Relaxed structures: I4/mmm HfH2(101) on I-42d ZnGeP2(100)

6 cells of HfH2(101) on 1 of ZnGeP2(100), with [10-1] along [010]; the film is strained by +3.2% and −1.6% in the plane and −0.5% along its normal. The learned potential PET-MAD placed the film on the substrate, for up to three pairs of terminations. DFT then relaxed up to 6 Å on each side of the interface, with the rest of the substrate held and the rest of the film rigid, and the same atoms of each slab alone.

The interface (18 Ge, 48 H, 24 Hf, 36 P and 18 Zn atoms), relaxed in r2SCAN+rVV10:
144
Lattice="5.4322 0 0 0 10.6814 0 0 0 48" pbc="T T F"
P 0.943 2.16 6.627
P 4.784 3.75 6.72
Ge 2.767 2.897 8.041
Ge 0.439 5.463 8.088
Zn 0.286 0.52 8.155
Zn 2.168 7.295 8.35
P 3.925 1.32 9.347
P 4.154 6.573 9.328
P 1.314 9.345 9.268
P 1.47 4.04 9.598
Zn 5.408 2.621 10.716
Ge 5.351 8.049 10.67
Ge 2.682 10.638 10.719
Zn 2.788 5.4 10.867
P 1.363 1.303 12.097
P 4.106 3.991 12.143
P 1.297 6.748 12.091
P 4.054 9.352 12.07
Zn 0 0 13.456
Ge 2.716 2.67 13.456
Ge 0 5.341 13.456
Zn 2.716 8.011 13.456
P 4.051 1.335 14.814
P 1.358 4.005 14.791
P 4.097 6.676 14.814
P 1.358 9.346 14.837
Ge 2.716 0 16.172
Zn 0 2.67 16.172
Zn 2.716 5.341 16.172
Ge 0 8.011 16.172
P 1.381 1.335 17.53
P 1.335 6.676 17.53
P 4.074 9.346 17.508
P 4.074 4.005 17.553
Zn 0 0 18.888
Ge 2.716 2.67 18.888
Ge 0 5.341 18.888
Zn 2.716 8.011 18.888
P 4.051 1.335 20.247
P 1.358 4.005 20.224
P 4.097 6.676 20.247
P 1.358 9.346 20.269
Ge 2.716 0 21.605
Zn 0 2.67 21.605
Zn 2.716 5.341 21.605
Ge 0 8.011 21.605
P 4.074 9.346 22.94
P 1.381 1.335 22.963
P 4.074 4.005 22.985
P 1.335 6.676 22.963
Zn 0 0 24.321
Ge 2.716 2.67 24.321
Ge 0 5.341 24.321
Zn 2.716 8.011 24.321
P 4.046 1.317 25.68
P 1.385 4.018 25.654
P 4.069 6.675 25.666
P 1.344 9.345 25.717
Zn 0.069 2.617 26.97
Ge 5.374 8.015 27.03
Zn 2.69 5.378 27.077
Ge 2.738 10.652 27.064
P 4.217 4.039 28.281
P 1.351 1.272 28.404
P 1.236 6.719 28.441
P 4.005 9.259 28.471
Ge 2.833 2.685 29.512
Ge 5.084 5.588 29.821
Zn 0.255 10.337 29.784
Zn 2.21 8.311 29.894
P 1.931 4.633 30.515
P 3.922 1.027 30.805
H 4.061 8.172 31.659
H 1.036 2.629 31.853
H 3.987 4.441 31.89
H 1.268 6.434 31.919
H 1.155 10.087 31.865
Hf 3.205 6.338 32.161
Hf 0.512 8.221 32.334
Hf 3.026 9.881 32.365
Hf 2.924 2.845 32.469
Hf 0.374 4.61 32.545
Hf 0.243 1.016 32.639
H 2.185 0.997 33.133
H 5.029 6.429 33.106
H 2.369 8.052 33.093
H 4.957 9.794 33.121
H 4.901 2.868 33.192
H 2.292 4.694 33.202
H 4.071 0.819 33.811
H 3.238 6.408 34.37
H 0.511 8.149 34.403
H 3.23 2.877 34.511
H 0.521 4.655 34.539
H 3.204 9.844 34.453
H 0.547 1.044 34.617
Hf 2.387 8.152 35.127
Hf 2.45 1.048 35.169
Hf 5.142 2.864 35.221
Hf 2.429 4.653 35.156
Hf 5.09 6.418 35.164
Hf 5.113 9.915 35.18
H 1.653 2.841 35.846
H 4.345 4.638 35.838
H 1.601 6.4 35.81
H 4.312 8.166 35.817
H 1.626 9.944 35.827
H 4.365 1.053 35.877
H 2.679 1.071 37.188
H 5.396 2.851 37.188
H 2.679 4.631 37.188
H 5.396 6.412 37.188
H 2.679 8.192 37.188
H 5.396 9.972 37.188
Hf 4.596 1.071 37.84
Hf 1.88 2.852 37.84
Hf 4.596 4.632 37.84
Hf 1.88 6.412 37.84
Hf 4.596 8.192 37.84
Hf 1.88 9.973 37.84
H 1.076 1.074 38.563
H 3.792 2.854 38.563
H 1.076 4.634 38.563
H 3.792 6.414 38.563
H 1.076 8.194 38.563
H 3.792 9.975 38.563
H 4.817 1.072 39.915
H 2.101 2.852 39.915
H 4.817 4.633 39.915
H 2.101 6.413 39.915
H 4.817 8.193 39.915
H 2.101 9.973 39.915
Hf 1.321 1.071 40.573
Hf 4.037 2.851 40.573
Hf 1.321 4.631 40.573
Hf 4.037 6.412 40.573
Hf 1.321 8.192 40.573
Hf 4.037 9.972 40.573
H 3.185 1.076 41.382
H 0.469 2.856 41.382
H 3.185 4.636 41.382
H 0.469 6.417 41.382
H 3.185 8.197 41.382
H 0.469 9.977 41.382

The strained slab of I4/mmm HfH2(101) alone (48 H and 24 Hf atoms), relaxed in r2SCAN+rVV10:
72
Lattice="5.4322 0 0 0 10.6814 0 0 0 23.04" pbc="T T F"
H 3.641 1.076 6.665
H 0.925 2.857 6.665
H 3.641 4.637 6.665
H 0.925 6.417 6.665
H 3.641 8.197 6.665
H 0.925 9.977 6.665
Hf 0.063 1.076 7.522
Hf 2.779 2.856 7.522
Hf 0.063 4.637 7.522
Hf 2.779 6.417 7.522
Hf 0.062 8.197 7.522
Hf 2.779 9.977 7.522
H 2.003 1.076 8.109
H 4.719 2.856 8.109
H 2.003 4.636 8.109
H 4.719 6.416 8.109
H 2.002 8.197 8.109
H 4.718 9.977 8.109
H 0.348 1.073 9.482
H 3.064 2.853 9.482
H 0.348 4.633 9.482
H 3.064 6.414 9.482
H 0.348 8.194 9.482
H 3.064 9.974 9.482
Hf 2.292 1.072 10.183
Hf 5.008 2.853 10.183
Hf 2.292 4.633 10.183
Hf 5.008 6.413 10.183
Hf 2.292 8.193 10.183
Hf 5.008 9.973 10.183
H 4.213 1.072 10.843
H 1.497 2.852 10.843
H 4.213 4.633 10.843
H 1.497 6.413 10.843
H 4.213 8.193 10.843
H 1.497 9.973 10.843
H 2.577 1.068 12.198
H 5.293 2.848 12.198
H 2.577 4.628 12.198
H 5.293 6.409 12.198
H 2.577 8.189 12.198
H 5.293 9.969 12.198
Hf 4.494 1.069 12.85
Hf 1.778 2.849 12.85
Hf 4.494 4.629 12.85
Hf 1.778 6.409 12.85
Hf 4.494 8.19 12.85
Hf 1.778 9.97 12.85
H 0.974 1.071 13.573
H 3.69 2.851 13.573
H 0.974 4.631 13.573
H 3.69 6.411 13.573
H 0.974 8.192 13.573
H 3.69 9.972 13.573
H 4.715 1.069 14.925
H 1.999 2.849 14.925
H 4.715 4.63 14.925
H 1.999 6.41 14.925
H 4.715 8.19 14.925
H 1.999 9.97 14.925
Hf 1.218 1.068 15.584
Hf 3.934 2.848 15.584
Hf 1.218 4.628 15.584
Hf 3.934 6.409 15.584
Hf 1.218 8.189 15.584
Hf 3.934 9.969 15.584
H 3.083 1.073 16.392
H 0.367 2.853 16.392
H 3.083 4.633 16.392
H 0.367 6.414 16.392
H 3.083 8.194 16.392
H 0.367 9.974 16.392

The interface (18 Ge, 48 H, 24 Hf, 36 P and 18 Zn atoms), relaxed in r2SCAN+rVV10:
144
Lattice="5.4322 0 0 0 10.6814 0 0 0 50.4" pbc="T T F"
Ge 4.985 7.4 7.64
Zn 5.431 2.688 9.012
P 1.627 1.213 9.192
P 3.853 4.242 9.363
P 4.692 8.706 9.496
P 0.865 7.118 9.573
Zn 0.168 0.053 10.67
Ge 2.648 2.666 10.695
Ge 5.326 5.349 10.835
Zn 2.79 7.998 10.774
P 4.062 1.312 12.035
P 1.331 4.012 12.1
P 1.41 9.368 12.149
P 4.026 6.644 12.24
Zn 5.408 2.644 13.45
Ge 2.75 0.024 13.475
Zn 2.656 5.292 13.526
Ge 0.008 8.023 13.478
P 1.381 1.335 14.844
P 1.335 6.676 14.844
P 4.074 9.346 14.821
P 4.074 4.005 14.866
Zn 0 0 16.202
Ge 2.716 2.67 16.202
Ge 0 5.341 16.202
Zn 2.716 8.011 16.202
P 1.358 4.005 17.537
P 4.051 1.335 17.56
P 4.097 6.676 17.56
P 1.358 9.346 17.582
Ge 2.716 0 18.918
Zn 0 2.67 18.918
Zn 2.716 5.341 18.918
Ge 0 8.011 18.918
P 1.381 1.335 20.276
P 4.074 4.005 20.299
P 1.335 6.676 20.276
P 4.074 9.346 20.253
Zn 0 0 21.634
Ge 2.716 2.67 21.634
Ge 0 5.341 21.634
Zn 2.716 8.011 21.634
P 4.051 1.335 22.992
P 1.358 4.005 22.969
P 4.097 6.676 22.992
P 1.358 9.346 23.015
Ge 2.716 0 24.35
Zn 0 2.67 24.35
Zn 2.716 5.341 24.35
Ge 0 8.011 24.35
P 1.381 1.335 25.708
P 4.074 4.005 25.731
P 1.335 6.676 25.708
P 4.074 9.346 25.685
Zn 5.392 0.061 27.038
Zn 2.731 7.981 27.041
Ge 2.712 2.678 27.099
Ge 0.034 5.304 27.059
P 1.342 9.371 28.29
P 4.115 6.618 28.377
P 4.068 1.372 28.472
P 1.351 4.003 28.488
Ge 0.004 8.032 29.634
Ge 2.674 10.642 29.708
Zn 2.81 5.346 29.837
Zn 0.01 2.613 29.963
P 1.489 6.978 31.029
P 3.835 9.075 31.007
P 1.569 1.314 31.211
Zn 0.266 10.191 31.605
P 3.76 4.096 31.66
Ge 0.483 5.032 31.779
H 4.943 7.561 33.141
H 5.044 0.507 33.233
H 2.319 9.406 33.204
H 2.426 5.86 33.337
H 2.463 2.259 33.43
Hf 1.424 7.579 33.659
Hf 1.532 0.52 33.801
H 5.228 3.992 33.762
Hf 4.195 9.352 33.793
Hf 4.339 2.285 33.917
Hf 1.676 4.031 33.889
Hf 4.271 5.802 33.936
H 3.44 0.477 34.52
H 3.355 7.597 34.49
H 0.69 9.382 34.533
H 0.795 2.265 34.603
H 0.76 5.839 34.606
H 3.514 4.025 34.656
H 1.66 7.617 35.841
H 1.677 0.479 35.903
H 4.408 2.267 35.925
H 4.403 5.82 35.941
H 4.367 9.374 35.877
H 1.678 4.047 35.954
Hf 3.56 0.474 36.58
Hf 0.851 2.255 36.624
Hf 3.562 4.043 36.642
Hf 0.866 5.852 36.596
Hf 3.529 7.616 36.578
Hf 0.838 9.374 36.559
H 0.047 7.613 37.242
H 2.768 9.389 37.243
H 0.064 0.469 37.253
H 2.789 2.25 37.26
H 0.078 4.051 37.255
H 2.788 5.834 37.256
H 3.842 0.486 38.614
H 1.125 2.266 38.614
H 3.842 4.046 38.614
H 1.125 5.827 38.614
H 3.842 7.607 38.614
H 1.125 9.387 38.614
Hf 0.326 0.486 39.266
Hf 3.042 2.267 39.266
Hf 0.326 4.047 39.266
Hf 3.042 5.827 39.266
Hf 0.326 7.607 39.266
Hf 3.042 9.388 39.266
H 2.238 0.489 39.99
H 4.954 2.269 39.99
H 2.238 4.049 39.99
H 4.954 5.829 39.99
H 2.238 7.61 39.99
H 4.954 9.39 39.99
H 0.547 0.487 41.341
H 3.263 2.267 41.341
H 0.547 4.048 41.341
H 3.263 5.828 41.341
H 0.547 7.608 41.341
H 3.263 9.388 41.341
Hf 2.483 0.486 42
Hf 5.199 2.266 42
Hf 2.483 4.046 42
Hf 5.199 5.827 42
Hf 2.483 7.607 42
Hf 5.199 9.387 42
H 4.348 0.491 42.808
H 1.631 2.271 42.808
H 4.348 4.051 42.808
H 1.631 5.832 42.808
H 4.348 7.612 42.808
H 1.631 9.392 42.808
